Relaxed structures from a DFT study of HfCp2Cl2 adsorbed on Si(100)-(2×1), with one OH and one H on each dimer, and every OH on the same side of the row

They can include metastable forms and reference structures, such as a clean host or a free molecule. Learned potentials proposed many of the starting structures, and made any amorphous part.

A slab (C10Cl2H34HfO4Si56), relaxed in r2SCAN+rVV10 with the first 32 atoms held:
107
Lattice="10.8715 0 0 0 10.8715 0 0 0 32" pbc="T T F"
H 0.806 0.806 5.006
H 6.239 0.804 5
H 1.912 1.912 5.006
H 7.35 1.914 5
H 3.524 3.524 5.006
H 8.957 3.522 5
H 4.63 4.63 5.006
H 10.068 4.632 5
H 0.804 6.239 5
H 6.242 6.242 5.006
H 7.348 7.348 5.006
H 1.914 7.35 5
H 3.522 8.957 5
H 8.959 8.959 5.006
H 4.632 10.068 5
H 10.066 10.066 5.006
Si 0 0 5.928
Si 5.436 0 5.928
Si 2.718 2.718 5.928
Si 8.154 2.718 5.928
Si 0 5.436 5.928
Si 5.436 5.436 5.928
Si 2.718 8.154 5.928
Si 8.154 8.154 5.928
Si 4.077 1.359 7.287
Si 9.513 1.359 7.287
Si 1.359 4.077 7.287
Si 6.795 4.077 7.287
Si 4.077 6.795 7.287
Si 9.513 6.795 7.287
Si 1.359 9.513 7.287
Si 6.795 9.513 7.287
Si 8.133 0.022 8.643
Si 5.456 2.698 8.646
Si 10.849 2.741 8.639
Si 8.169 5.422 8.646
Si 2.696 5.46 8.643
Si 0.023 8.131 8.646
Si 5.412 8.176 8.643
Si 2.745 10.844 8.642
Si 1.363 1.358 9.908
Si 4.077 4.085 9.926
Si 6.784 6.8 9.934
Si 9.509 9.509 9.924
Si 6.793 1.354 10.076
Si 9.514 4.083 10.069
Si 1.367 6.799 10.082
Si 4.079 9.505 10.085
Si 2.723 2.709 11.23
Si 0.023 10.857 11.225
Si 5.432 5.436 11.264
Si 8.146 8.158 11.253
Si 8.157 2.72 11.457
Si 0.009 5.432 11.467
Si 2.734 8.14 11.497
Si 5.445 10.857 11.479
Si 9.592 1.286 12.679
Si 4.018 1.424 12.708
Si 1.435 4 12.713
Si 6.735 4.136 12.724
Si 9.447 6.855 12.71
Si 1.306 9.581 12.73
Si 4.15 6.716 12.781
Si 6.857 9.437 12.764
Si 2.223 0.52 13.924
Si 0.488 2.211 13.924
Si 4.948 3.198 13.934
Si 7.676 5.917 13.938
Si 10.348 8.674 13.892
Si 8.662 10.4 13.937
Si 3.224 4.887 13.971
Si 5.97 7.62 14.005
H 2.607 0.188 15.329
H 5.312 2.818 15.332
H 8.059 5.534 15.331
H 10.677 8.329 15.302
O 10.792 2.555 15.456
O 2.751 5.148 15.541
O 8.303 10.855 15.498
O 5.702 7.929 15.606
H 8.758 0.777 15.802
H 2.809 6.063 15.864
H 4.829 8.232 15.886
H 0.465 3.135 16
H 0.356 6.073 15.99
H 0.381 10.507 16.345
Cl 2.533 8.158 16.402
C 0.09 6.166 17.032
H 9.111 7.397 16.965
C 0.369 10.372 17.416
C 9.86 6.883 17.546
H 9.17 9.677 17.792
H 2.451 0.044 17.998
H 1.742 5.076 18.052
C 0.817 5.629 18.12
C 10.149 9.915 18.179
Hf 1.003 8.125 18.326
C 1.463 10.596 18.291
C 9.892 6.771 18.962
C 0.144 5.991 19.312
C 10.57 9.84 19.535
H 9.171 7.193 19.644
C 1.039 10.291 19.599
Cl 2.704 7.693 19.952
H 0.463 5.753 20.313
H 9.963 9.54 20.375
H 1.649 10.332 20.486

A slab (C10Cl2H34HfO4Si56), relaxed in r2SCAN+rVV10 with the first 32 atoms held:
107
Lattice="10.8715 0 0 0 10.8715 0 0 0 32" pbc="T T F"
H 0.806 0.806 5.006
H 6.239 0.804 5
H 1.912 1.912 5.006
H 7.35 1.914 5
H 3.524 3.524 5.006
H 8.957 3.522 5
H 4.63 4.63 5.006
H 10.068 4.632 5
H 0.804 6.239 5
H 6.242 6.242 5.006
H 7.348 7.348 5.006
H 1.914 7.35 5
H 3.522 8.957 5
H 8.959 8.959 5.006
H 4.632 10.068 5
H 10.066 10.066 5.006
Si 0 0 5.928
Si 5.436 0 5.928
Si 2.718 2.718 5.928
Si 8.154 2.718 5.928
Si 0 5.436 5.928
Si 5.436 5.436 5.928
Si 2.718 8.154 5.928
Si 8.154 8.154 5.928
Si 4.077 1.359 7.287
Si 9.513 1.359 7.287
Si 1.359 4.077 7.287
Si 6.795 4.077 7.287
Si 4.077 6.795 7.287
Si 9.513 6.795 7.287
Si 1.359 9.513 7.287
Si 6.795 9.513 7.287
Si 8.128 0.022 8.643
Si 5.449 2.696 8.646
Si 10.851 2.742 8.644
Si 8.176 5.422 8.644
Si 2.696 5.456 8.644
Si 0.022 8.123 8.641
Si 5.413 8.18 8.646
Si 2.747 10.851 8.643
Si 1.371 1.365 9.917
Si 4.067 4.075 9.933
Si 6.801 6.808 9.926
Si 9.507 9.501 9.911
Si 6.782 1.354 10.077
Si 9.515 4.085 10.075
Si 1.36 6.787 10.08
Si 4.082 9.52 10.088
Si 5.456 5.425 11.23
Si 0.028 10.84 11.199
Si 2.712 2.718 11.272
Si 8.152 8.165 11.264
Si 8.148 2.718 11.45
Si 5.439 0.001 11.504
Si 0.006 5.43 11.488
Si 2.725 8.146 11.469
Si 9.579 1.256 12.629
Si 6.732 4.139 12.723
Si 4.166 6.718 12.704
Si 9.453 6.868 12.729
Si 1.299 9.572 12.715
Si 4.003 1.431 12.759
Si 1.393 3.98 12.775
Si 6.859 9.444 12.776
Si 2.205 0.486 13.948
Si 0.438 2.136 13.934
Si 3.227 4.921 13.913
Si 7.669 5.925 13.934
Si 10.366 8.673 13.928
Si 8.671 10.405 13.947
Si 4.95 3.225 13.969
Si 5.95 7.622 13.987
H 2.548 0.095 15.347
H 8.039 5.545 15.334
H 10.75 8.32 15.327
H 5.369 2.878 15.356
O 2.797 5.619 15.43
H 2.774 6.602 15.378
O 8.32 0.088 15.469
O 10.659 2.363 15.453
O 5.631 7.928 15.575
H 8.907 0.797 15.761
H 4.726 8.136 15.863
H 0.492 2.561 16.099
Cl 2.521 3.069 16.67
H 10.599 4.606 16.679
H 5.731 5.566 16.706
Cl 2.763 7.988 16.858
H 0.094 7.214 17.129
C 0.152 5.044 17.57
C 5.199 5.426 17.635
Hf 2.655 5.423 17.655
H 4.955 3.225 17.777
C 0.338 6.413 17.808
C 4.803 4.201 18.207
H 4.972 7.514 18.358
C 4.803 6.463 18.515
C 0.64 4.335 18.704
H 0.652 3.264 18.824
C 0.968 6.565 19.071
C 4.106 4.474 19.404
H 1.257 7.501 19.522
C 1.113 5.276 19.636
C 4.121 5.885 19.6
H 3.676 3.737 20.065
H 3.699 6.419 20.437
H 1.538 5.05 20.601

A slab (C10Cl2H34HfO4Si56), relaxed in r2SCAN+rVV10 with the first 32 atoms held:
107
Lattice="10.8715 0 0 0 10.8715 0 0 0 32" pbc="T T F"
H 0.806 0.806 5.006
H 6.239 0.804 5
H 1.912 1.912 5.006
H 7.35 1.914 5
H 3.524 3.524 5.006
H 8.957 3.522 5
H 4.63 4.63 5.006
H 10.068 4.632 5
H 0.804 6.239 5
H 6.242 6.242 5.006
H 7.348 7.348 5.006
H 1.914 7.35 5
H 3.522 8.957 5
H 8.959 8.959 5.006
H 4.632 10.068 5
H 10.066 10.066 5.006
Si 0 0 5.928
Si 5.436 0 5.928
Si 2.718 2.718 5.928
Si 8.154 2.718 5.928
Si 0 5.436 5.928
Si 5.436 5.436 5.928
Si 2.718 8.154 5.928
Si 8.154 8.154 5.928
Si 4.077 1.359 7.287
Si 9.513 1.359 7.287
Si 1.359 4.077 7.287
Si 6.795 4.077 7.287
Si 4.077 6.795 7.287
Si 9.513 6.795 7.287
Si 1.359 9.513 7.287
Si 6.795 9.513 7.287
Si 8.129 0.022 8.642
Si 5.449 2.697 8.646
Si 10.851 2.742 8.644
Si 8.176 5.422 8.644
Si 2.696 5.456 8.643
Si 0.022 8.124 8.641
Si 5.413 8.181 8.646
Si 2.747 10.851 8.643
Si 1.371 1.365 9.918
Si 4.067 4.075 9.932
Si 6.801 6.809 9.926
Si 9.508 9.502 9.91
Si 6.783 1.355 10.076
Si 9.515 4.085 10.075
Si 1.361 6.788 10.08
Si 4.082 9.52 10.087
Si 5.455 5.426 11.23
Si 0.027 10.841 11.201
Si 2.713 2.718 11.271
Si 8.153 8.166 11.261
Si 5.439 0.003 11.501
Si 8.148 2.719 11.45
Si 0.006 5.43 11.487
Si 2.724 8.146 11.47
Si 9.579 1.257 12.632
Si 6.732 4.14 12.723
Si 4.167 6.72 12.705
Si 9.453 6.869 12.727
Si 1.299 9.572 12.717
Si 4.003 1.431 12.757
Si 1.393 3.98 12.773
Si 6.861 9.446 12.771
Si 2.205 0.487 13.948
Si 0.44 2.139 13.936
Si 3.226 4.922 13.912
Si 7.669 5.928 13.931
Si 10.367 8.672 13.931
Si 8.671 10.404 13.948
Si 4.949 3.225 13.967
Si 5.952 7.628 13.984
H 2.55 0.096 15.347
H 8.041 5.548 15.331
H 10.748 8.313 15.33
H 5.37 2.874 15.352
O 2.789 5.616 15.43
H 2.758 6.598 15.379
O 8.315 0.085 15.469
O 10.666 2.368 15.457
O 5.636 7.949 15.569
H 8.904 0.791 15.767
H 4.729 8.139 15.864
H 0.501 2.562 16.101
H 5.749 5.545 16.602
Cl 2.53 3.064 16.678
H 10.628 4.556 16.81
Cl 2.783 7.982 16.865
H 0.112 7.175 17.189
C 5.25 5.409 17.549
H 5.002 3.21 17.704
C 0.208 5.017 17.676
Hf 2.707 5.418 17.659
C 0.388 6.392 17.877
C 4.869 4.187 18.136
H 5.061 7.499 18.275
C 4.889 6.45 18.44
C 0.747 4.337 18.805
H 0.776 3.269 18.945
C 1.061 6.577 19.114
C 4.215 4.465 19.356
C 4.243 5.876 19.549
H 1.359 7.526 19.532
C 1.24 5.303 19.7
H 3.803 3.732 20.032
H 3.854 6.413 20.399
H 1.702 5.102 20.653

A slab (C10Cl2H34HfO4Si56), relaxed in r2SCAN+rVV10 with the first 32 atoms held:
107
Lattice="10.8715 0 0 0 10.8715 0 0 0 32" pbc="T T F"
H 0.806 0.806 5.006
H 6.239 0.804 5
H 1.912 1.912 5.006
H 7.35 1.914 5
H 3.524 3.524 5.006
H 8.957 3.522 5
H 4.63 4.63 5.006
H 10.068 4.632 5
H 0.804 6.239 5
H 6.242 6.242 5.006
H 7.348 7.348 5.006
H 1.914 7.35 5
H 3.522 8.957 5
H 8.959 8.959 5.006
H 4.632 10.068 5
H 10.066 10.066 5.006
Si 0 0 5.928
Si 5.436 0 5.928
Si 2.718 2.718 5.928
Si 8.154 2.718 5.928
Si 0 5.436 5.928
Si 5.436 5.436 5.928
Si 2.718 8.154 5.928
Si 8.154 8.154 5.928
Si 4.077 1.359 7.287
Si 9.513 1.359 7.287
Si 1.359 4.077 7.287
Si 6.795 4.077 7.287
Si 4.077 6.795 7.287
Si 9.513 6.795 7.287
Si 1.359 9.513 7.287
Si 6.795 9.513 7.287
Si 8.131 0.023 8.643
Si 5.455 2.698 8.646
Si 10.847 2.742 8.639
Si 8.168 5.423 8.647
Si 2.696 5.46 8.645
Si 0.022 8.131 8.644
Si 5.414 8.175 8.645
Si 2.747 10.843 8.64
Si 1.36 1.354 9.903
Si 4.078 4.083 9.928
Si 6.788 6.802 9.938
Si 9.508 9.508 9.92
Si 6.791 1.356 10.078
Si 9.51 4.084 10.072
Si 1.364 6.799 10.082
Si 4.078 9.504 10.085
Si 2.719 2.702 11.224
Si 0.021 10.853 11.221
Si 5.433 5.438 11.264
Si 8.155 8.159 11.259
Si 8.156 2.719 11.463
Si 10.87 5.441 11.469
Si 2.73 8.142 11.495
Si 5.442 10.858 11.481
Si 9.592 1.277 12.676
Si 4.003 1.415 12.708
Si 1.42 3.992 12.696
Si 6.738 4.142 12.73
Si 9.45 6.867 12.732
Si 1.293 9.576 12.729
Si 4.149 6.719 12.774
Si 6.867 9.446 12.761
Si 2.21 0.508 13.934
Si 0.483 2.208 13.922
Si 4.931 3.206 13.907
Si 3.189 4.897 13.947
Si 7.664 5.933 13.947
Si 10.368 8.664 13.947
Si 8.671 10.396 13.949
Si 5.957 7.652 13.995
H 2.574 0.149 15.34
H 5.307 2.79 15.29
H 8.063 5.565 15.34
H 10.741 8.299 15.348
O 10.782 2.582 15.446
O 8.254 0.048 15.474
O 2.591 5.178 15.477
O 5.607 8.165 15.532
H 8.856 0.707 15.843
H 0.426 3.224 15.945
H 3.264 5.42 16.133
H 7.524 3.158 16.2
H 5.525 7.474 16.2
H 3.189 3.159 16.668
H 4.721 0.972 16.869
Cl 5.244 5.317 17.22
C 7.619 2.998 17.264
H 7.061 0.862 17.495
C 3.474 2.668 17.586
C 4.3 1.529 17.692
C 7.362 1.793 17.95
H 8.245 5.005 18.004
C 8.012 3.974 18.219
Hf 5.61 3.39 18.697
C 3.13 3.09 18.891
C 4.449 1.23 19.073
H 2.549 3.963 19.146
C 7.569 2.028 19.335
H 5.009 0.404 19.484
C 7.999 3.369 19.489
C 3.719 2.188 19.808
H 7.458 1.303 20.127
H 8.214 3.857 20.426
Cl 5.448 4.643 20.73
H 3.66 2.254 20.883
